Relaxed structures: P3121 GeO2(10-10) on P31c Si3N4(10-10)

3 cells of GeO2(10-10) on 2 of Si3N4(10-10), with [0001] along [0001]; the film is strained by +4.8% and −0.7% in the plane and −0.9% along its normal. The learned potential PET-MAD placed the film on the substrate, for up to three pairs of terminations. DFT then relaxed up to 6 Å on each side of the interface, with the rest of the substrate held and the rest of the film rigid, and the same atoms of each slab alone.

The interface (45 Ge, 96 N, 90 O and 72 Si atoms), relaxed in r2SCAN+rVV10:
303
Lattice="5.6136 0 0 0 15.4883 0 0 0 56" pbc="T T F"
N 0.843 6.242 7.394
N 0.843 13.987 7.394
N 1.518 1.291 7.577
N 1.518 9.035 7.577
N 2.784 3.973 7.975
N 2.784 11.717 7.975
Si 0.678 0.008 8.085
Si 0.678 7.752 8.085
Si 1.839 5.329 8.277
Si 1.839 13.073 8.277
Si 1.753 2.566 8.586
Si 1.753 10.31 8.586
Si 4.159 3.574 9.244
Si 4.159 11.318 9.244
N 0.137 2.799 9.482
N 0.137 10.543 9.482
N 5.445 0 9.628
N 5.445 7.744 9.628
N 3.015 2.407 9.784
N 3.015 10.151 9.784
N 1.544 5.553 9.951
N 1.544 13.297 9.951
N 4.273 5.07 10.149
N 4.273 12.814 10.149
Si 5.596 6.179 10.405
Si 5.596 13.924 10.405
Si 5.58 1.431 10.672
Si 5.58 9.175 10.672
Si 2.796 5.232 11.068
Si 2.796 12.976 11.068
Si 2.785 2.238 11.434
Si 2.785 9.982 11.434
N 1.443 1.181 11.646
N 1.443 8.926 11.646
N 4.348 1.651 11.934
N 4.348 9.395 11.934
N 2.494 3.848 12.038
N 2.494 11.592 12.038
N 0.181 6.541 12.092
N 0.181 14.285 12.092
N 2.994 6.516 12.187
N 2.994 14.26 12.187
Si 1.587 7.454 12.549
Si 1.587 15.198 12.549
Si 4.447 6.429 13.134
Si 4.447 14.173 13.134
Si 4.447 1.629 13.677
Si 2.806 4.094 13.706
Si 4.447 9.373 13.677
Si 2.806 11.838 13.706
N 4.337 4.9 13.95
N 4.337 12.644 13.95
N 3.025 2.452 14.235
N 3.025 10.196 14.235
N 1.644 0 14.255
N 4.45 0 14.255
N 0.218 2.452 14.276
N 1.644 7.744 14.255
N 4.45 7.744 14.255
N 0.218 10.196 14.276
N 1.53 4.9 14.561
N 1.53 12.644 14.561
Si 1.64 1.629 14.834
Si 5.612 4.094 14.805
Si 1.64 9.373 14.834
Si 5.612 11.838 14.805
Si 1.64 6.429 15.377
Si 1.64 14.173 15.377
Si 4.447 7.431 15.955
Si 4.447 15.175 15.955
N 0.218 6.5 16.368
N 3.025 6.536 16.389
N 0.218 14.244 16.368
N 3.025 14.281 16.389
N 5.298 3.872 16.491
N 5.298 11.616 16.491
N 1.53 1.687 16.566
N 1.53 9.431 16.566
N 4.337 1.158 16.872
N 4.337 8.902 16.872
Si 5.612 2.301 17.142
Si 5.612 10.045 17.142
Si 5.612 5.221 17.526
Si 5.612 12.966 17.526
Si 2.806 1.349 17.692
Si 2.806 9.093 17.692
Si 2.806 6.173 18.076
Si 2.806 13.917 18.076
N 1.53 5.03 18.346
N 1.53 12.774 18.346
N 2.491 0 18.727
N 4.337 5.559 18.651
N 2.491 7.744 18.727
N 4.337 13.303 18.651
N 3.025 2.628 18.849
N 0.218 2.664 18.828
N 0.218 10.409 18.828
N 3.025 10.372 18.849
Si 1.64 3.558 19.263
Si 1.64 11.303 19.263
Si 4.447 2.557 19.841
Si 4.447 10.301 19.841
Si 2.806 0.222 20.413
Si 4.447 5.501 20.384
Si 2.806 7.966 20.413
Si 4.447 13.245 20.384
N 4.337 1.028 20.657
N 4.337 8.772 20.657
N 3.025 6.324 20.941
N 3.025 14.068 20.941
N 1.644 3.872 20.962
N 4.45 3.872 20.962
N 0.218 6.324 20.983
N 1.644 11.616 20.962
N 4.45 11.616 20.962
N 0.218 14.068 20.983
N 1.53 1.028 21.267
N 1.53 8.772 21.267
Si 5.612 0.222 21.512
Si 1.64 5.501 21.54
Si 5.612 7.966 21.512
Si 1.64 13.245 21.54
Si 1.65 2.552 22.111
Si 1.615 10.305 22.064
Si 4.453 3.538 22.671
Si 4.429 11.315 22.652
N 0.23 2.632 23.107
N 3.031 2.652 23.142
N 0.194 10.368 23.069
N 2.997 10.421 23.062
N 5.3 0.034 23.207
N 5.299 7.724 23.2
N 1.585 5.585 23.275
N 1.504 13.293 23.254
N 4.318 12.787 23.539
N 4.38 5.03 23.565
Si 0.044 6.152 23.846
Si 5.591 13.934 23.826
Si 5.582 9.083 24.207
Si 5.612 1.368 24.303
Si 2.874 5.252 24.403
Si 2.804 13.048 24.362
Si 2.723 10.1 24.72
Si 2.811 2.326 24.871
N 1.493 8.918 25.045
N 1.508 1.191 25.154
N 4.261 9.461 25.286
N 2.551 3.935 25.446
N 2.486 11.672 25.413
N 3.047 14.399 25.385
N 4.373 1.768 25.481
N 0.311 6.478 25.535
N 3.15 6.567 25.546
N 0.188 14.249 25.494
Si 1.706 7.417 25.92
Si 1.602 15.123 25.959
Si 4.376 14.245 26.501
Si 4.558 6.447 26.582
Si 4.058 9.241 26.952
Si 3.204 11.734 26.967
Si 2.836 4.014 27.151
Si 4.231 1.657 27.267
N 4.354 4.973 27.475
O 1.927 7.709 27.521
N 4.181 12.896 27.451
N 4.661 0.069 27.633
N 4.815 7.91 27.562
O 1.699 14.931 27.576
N 2.872 2.457 27.694
N 3.102 10.268 27.717
O 1.597 4.863 27.817
Ge 0.097 4.304 28.495
O 5.268 2.522 28.717
Ge 0.69 8.221 28.655
Ge 0.365 14.959 28.744
O 0.974 9.764 29.439
O 0.1 13.45 29.592
O 0.219 7.027 29.823
O 1.129 0.46 29.967
O 3.362 5.787 30.106
O 0.546 4.423 30.21
O 3.779 11.143 30.165
O 3.993 0.618 30.377
O 3.123 8.472 30.434
Ge 4.546 2.268 30.475
Ge 2.422 10.089 30.475
Ge 4.392 12.751 30.513
Ge 4.263 7.182 30.67
O 2.901 13.659 30.658
Ge 2.203 4.686 30.832
O 3.102 3.184 30.859
Ge 2.5 15.336 30.874
O 0.039 2.277 31.821
O 1.729 10.544 32.029
O 5.25 12.626 32.033
O 4.983 7.308 32.235
O 1.849 5.381 32.388
O 1.959 0.126 32.505
Ge 0.497 1.001 32.95
Ge 0.433 11.363 32.911
Ge 0.394 6.134 33.021
O 4.821 4.895 33.321
O 4.811 10.192 33.346
O 4.779 15.423 33.342
O 1.049 1.899 34.319
O 1.049 7.061 34.319
O 1.049 12.224 34.319
O 3.753 2.75 34.622
O 3.753 7.913 34.622
O 3.753 13.075 34.622
Ge 4.289 4.39 34.885
Ge 4.289 9.553 34.885
Ge 4.289 14.716 34.885
Ge 2.466 1.804 35.342
Ge 2.466 6.967 35.342
Ge 2.466 12.13 35.342
O 2.985 0.156 35.598
O 2.985 5.319 35.598
O 2.985 10.482 35.598
O 0.105 4.493 35.898
O 0.105 9.656 35.898
O 0.105 14.819 35.898
O 1.961 2.458 36.88
O 1.961 7.621 36.88
O 1.961 12.784 36.88
Ge 0.567 3.458 37.223
Ge 0.567 8.621 37.223
Ge 0.567 13.784 37.223
O 4.783 2.456 37.566
O 4.783 7.619 37.566
O 4.783 12.782 37.566
O 1.049 4.48 38.547
O 1.049 9.643 38.547
O 1.049 14.806 38.547
O 3.753 0.168 38.85
O 3.753 5.331 38.85
O 3.753 10.494 38.85
Ge 4.289 1.809 39.113
Ge 4.289 6.972 39.113
Ge 4.289 12.134 39.113
Ge 2.466 4.385 39.569
Ge 2.466 9.548 39.569
Ge 2.466 14.711 39.569
O 2.985 2.738 39.826
O 2.985 7.9 39.826
O 2.985 13.063 39.826
O 0.105 1.912 40.126
O 0.105 7.075 40.126
O 0.105 12.237 40.126
O 1.961 5.04 41.107
O 1.961 10.203 41.107
O 1.961 15.365 41.107
Ge 0.567 0.877 41.451
Ge 0.567 6.04 41.451
Ge 0.567 11.202 41.451
O 4.783 5.038 41.794
O 4.783 10.201 41.794
O 4.783 15.363 41.794
O 1.049 1.899 42.775
O 1.049 7.061 42.775
O 1.049 12.224 42.775
O 3.753 2.75 43.078
O 3.753 7.913 43.078
O 3.753 13.075 43.078
Ge 4.289 4.39 43.341
Ge 4.289 9.553 43.341
Ge 4.289 14.716 43.341
Ge 2.445 1.843 43.821
Ge 2.445 7.006 43.821
Ge 2.445 12.169 43.821
O 3.1 0.239 44.13
O 3.1 5.402 44.13
O 3.1 10.565 44.13
O 0.105 4.441 44.337
O 0.105 9.604 44.337
O 0.105 14.766 44.337
O 1.857 2.452 45.343
O 1.857 7.615 45.343
O 1.857 12.777 45.343
Ge 0.61 3.609 45.801
Ge 0.61 8.772 45.801
Ge 0.61 13.935 45.801
O 4.231 3.55 46.232
O 4.231 8.713 46.232
O 4.231 13.876 46.232
O 1.51 4.96 46.612
O 1.51 10.122 46.612
O 1.51 15.285 46.612
Ge 3.056 4.598 47.234
Ge 3.056 9.761 47.234
Ge 3.056 14.924 47.234
O 0.542 2.625 47.435
O 0.542 7.788 47.435
O 0.542 12.95 47.435
O 3.966 0.805 47.693
Ge 4.469 2.442 47.711
O 3.966 5.968 47.693
Ge 4.469 7.605 47.711
O 3.966 11.131 47.693
Ge 4.469 12.768 47.711
O 3.338 3.455 48.575
O 3.338 8.618 48.575
O 3.338 13.781 48.575

The strained slab of P3121 GeO2(10-10) alone (45 Ge and 90 O atoms), relaxed in r2SCAN+rVV10:
135
Lattice="5.6136 0 0 0 15.4883 0 0 0 33.6" pbc="T T F"
O 1.902 1.662 7.101
O 4.712 2.211 7.079
O 1.905 6.826 7.101
O 4.715 7.373 7.08
O 1.904 11.989 7.101
O 4.714 12.537 7.08
Ge 3.392 1.58 8.023
Ge 0.575 2.386 7.979
Ge 3.395 6.743 8.024
Ge 0.578 7.549 7.979
Ge 3.394 11.906 8.024
Ge 0.577 12.712 7.979
O 1.002 4.049 8.311
O 1.004 9.212 8.312
O 1.003 14.374 8.313
O 3.67 5.086 8.456
O 3.671 10.249 8.457
O 3.669 15.411 8.457
Ge 2.46 4.165 9.306
Ge 2.462 9.328 9.307
Ge 2.462 14.49 9.308
O 0.22 1.63 9.518
O 3.098 2.546 9.486
O 0.221 6.791 9.518
O 3.101 7.709 9.486
O 0.22 11.954 9.518
O 3.099 12.871 9.488
O 1.981 4.869 10.82
O 1.981 10.031 10.821
O 1.98 15.193 10.822
Ge 0.6 0.789 10.98
Ge 0.601 5.952 10.98
Ge 0.601 11.115 10.98
O 4.769 5.032 11.305
O 4.769 10.194 11.305
O 4.768 15.357 11.304
O 1.023 1.888 12.274
O 1.023 7.05 12.274
O 1.023 12.213 12.274
O 3.727 2.739 12.577
O 3.727 7.902 12.577
O 3.727 13.064 12.577
Ge 4.263 4.379 12.84
Ge 4.263 9.542 12.84
Ge 4.263 14.705 12.84
Ge 2.439 1.793 13.296
Ge 2.439 6.956 13.296
Ge 2.439 12.118 13.296
O 2.958 0.145 13.553
O 2.958 5.308 13.553
O 2.958 10.471 13.553
O 0.079 4.482 13.853
O 0.079 9.645 13.853
O 0.079 14.808 13.853
O 1.935 2.447 14.835
O 1.935 7.61 14.835
O 1.935 12.773 14.835
Ge 0.54 3.447 15.178
Ge 0.54 8.61 15.178
Ge 0.54 13.773 15.178
O 4.756 2.445 15.521
O 4.756 7.608 15.521
O 4.756 12.771 15.521
O 1.023 4.469 16.502
O 1.023 9.632 16.502
O 1.023 14.794 16.502
O 3.727 0.157 16.805
O 3.727 5.32 16.805
O 3.727 10.483 16.805
Ge 4.263 1.798 17.068
Ge 4.263 6.96 17.068
Ge 4.263 12.123 17.068
Ge 2.439 4.374 17.524
Ge 2.439 9.537 17.524
Ge 2.439 14.7 17.524
O 2.958 2.726 17.781
O 2.958 7.889 17.781
O 2.958 13.052 17.781
O 0.079 1.901 18.081
O 0.079 7.064 18.081
O 0.079 12.226 18.081
O 1.935 5.029 19.062
O 1.935 10.191 19.062
O 1.935 15.354 19.062
Ge 0.54 0.866 19.406
Ge 0.54 6.029 19.406
Ge 0.54 11.191 19.406
O 4.756 5.027 19.749
O 4.756 10.19 19.749
O 4.756 15.352 19.749
O 1.023 1.888 20.73
O 1.023 7.05 20.73
O 1.023 12.213 20.73
O 3.727 2.739 21.033
O 3.727 7.902 21.033
O 3.727 13.064 21.033
Ge 4.263 4.379 21.296
Ge 4.263 9.542 21.296
Ge 4.263 14.705 21.296
Ge 2.419 1.832 21.775
Ge 2.419 6.995 21.775
Ge 2.419 12.158 21.775
O 3.074 0.228 22.085
O 3.074 5.391 22.085
O 3.074 10.554 22.085
O 0.078 4.43 22.292
O 0.078 9.592 22.292
O 0.078 14.755 22.292
O 1.831 2.441 23.298
O 1.831 7.603 23.298
O 1.831 12.766 23.298
Ge 0.584 3.598 23.756
Ge 0.584 8.761 23.756
Ge 0.584 13.924 23.756
O 4.204 3.539 24.187
O 4.204 8.702 24.187
O 4.204 13.864 24.187
O 1.484 4.948 24.567
O 1.484 10.111 24.567
O 1.484 15.274 24.567
Ge 3.029 4.587 25.189
Ge 3.029 9.75 25.189
Ge 3.029 14.913 25.189
O 0.516 2.614 25.39
O 0.516 7.777 25.39
O 0.516 12.939 25.39
O 3.939 0.794 25.648
O 3.939 5.957 25.648
O 3.939 11.12 25.648
Ge 4.443 2.431 25.666
Ge 4.443 7.594 25.666
Ge 4.443 12.756 25.666
O 3.312 3.444 26.53
O 3.312 8.607 26.53
O 3.312 13.77 26.53
